Relaxed crystal structures

Lu2ScRhC4 (Immm), relaxed in r2SCAN:
{"group": "Immm", "cell": {"a": 3.485, "b": 4.56, "c": 12.548}, "sites": [["Lu", "4i", 0, 0, 0.314], ["Sc", "2b", 0, 0.5, 0.5], ["Rh", "2d", 0.5, 0, 0.5], ["C", "8l", 0, 0.158, 0.1253]]}

Sc3NiC4 (Immm), relaxed in r2SCAN:
{"group": "Immm", "cell": {"a": 3.446, "b": 4.352, "c": 11.843}, "sites": [["Sc", "4i", 0, 0, 0.3126], ["Sc", "2b", 0, 0.5, 0.5], ["Ni", "2d", 0.5, 0, 0.5], ["C", "8l", 0, 0.1672, 0.1241]]}

LiSc2NiC4 (Immm), relaxed in r2SCAN:
{"group": "Immm", "cell": {"a": 3.428, "b": 4.226, "c": 11.732}, "sites": [["Sc", "4i", 0, 0, 0.3164], ["Li", "2b", 0, 0.5, 0.5], ["Ni", "2d", 0.5, 0, 0.5], ["C", "8l", 0, 0.161, 0.1219]]}

LiSc2RuC4 (Immm), relaxed in r2SCAN:
{"group": "Immm", "cell": {"a": 3.356, "b": 4.396, "c": 12.106}, "sites": [["Sc", "4i", 0, 0, 0.3173], ["Li", "2b", 0, 0.5, 0.5], ["Ru", "2d", 0.5, 0, 0.5], ["C", "8l", 0, 0.1526, 0.1271]]}

LiCa3C4 (Immm), relaxed in r2SCAN:
{"group": "Immm", "cell": {"a": 3.695, "b": 4.968, "c": 13.782}, "sites": [["Ca", "4i", 0, 0, 0.3201], ["Ca", "2b", 0, 0.5, 0.5], ["Li", "2d", 0.5, 0, 0.5], ["C", "8l", 0, 0.1309, 0.1351]]}

Ca3IrC4 (Immm), relaxed in r2SCAN:
{"group": "Immm", "cell": {"a": 3.939, "b": 4.485, "c": 13.097}, "sites": [["Ca", "4i", 0, 0, 0.3162], ["Ca", "2b", 0, 0.5, 0.5], ["Ir", "2d", 0.5, 0, 0.5], ["C", "8l", 0, 0.1499, 0.1203]]}

Ca3IrC4 (C2/m), no spin, relaxed in r2SCAN:
{"group": "C2/m", "cell": {"a": 16.007, "b": 3.634, "c": 4.751, "beta": 110.9}, "sites": [["Ca", "4i", 0.3313, 0, 0.3744], ["Ca", "2b", 0, 0.5, 0], ["Ir", "2c", 0, 0, 0.5], ["C", "4i", 0.1012, 0, 0.8837], ["C", "4i", 0.1617, 0, 0.1505]]}

Sc3CrC4 (Immm), relaxed in PBEsol:
{"group": "Immm", "cell": {"a": 3.369, "b": 4.388, "c": 12.052}, "sites": [["Sc", "4i", 0, 0, 0.3094], ["Sc", "2b", 0, 0.5, 0.5], ["Cr", "2d", 0.5, 0, 0.5], ["C", "8l", 0, 0.1658, 0.1242]]}

Sc3BeC4 (Immm), relaxed in PBEsol:
{"group": "Immm", "cell": {"a": 3.379, "b": 4.326, "c": 11.734}, "sites": [["Sc", "4i", 0, 0, 0.3146], ["Sc", "2b", 0, 0.5, 0.5], ["Be", "2d", 0.5, 0, 0.5], ["C", "8l", 0, 0.1652, 0.1247]]}

LiCaSc2C4 (Immm), relaxed in r2SCAN:
{"group": "Immm", "cell": {"a": 3.358, "b": 4.614, "c": 13.191}, "sites": [["Sc", "4i", 0, 0, 0.3125], ["Ca", "2b", 0, 0.5, 0.5], ["Li", "2d", 0.5, 0, 0.5], ["C", "8l", 0, 0.1473, 0.143]]}

LiCa2ScC4 (Immm), relaxed in r2SCAN:
{"group": "Immm", "cell": {"a": 3.473, "b": 4.926, "c": 13.118}, "sites": [["Ca", "4i", 0, 0, 0.3169], ["Sc", "2b", 0, 0.5, 0.5], ["Li", "2d", 0.5, 0, 0.5], ["C", "8l", 0, 0.1357, 0.1229]]}
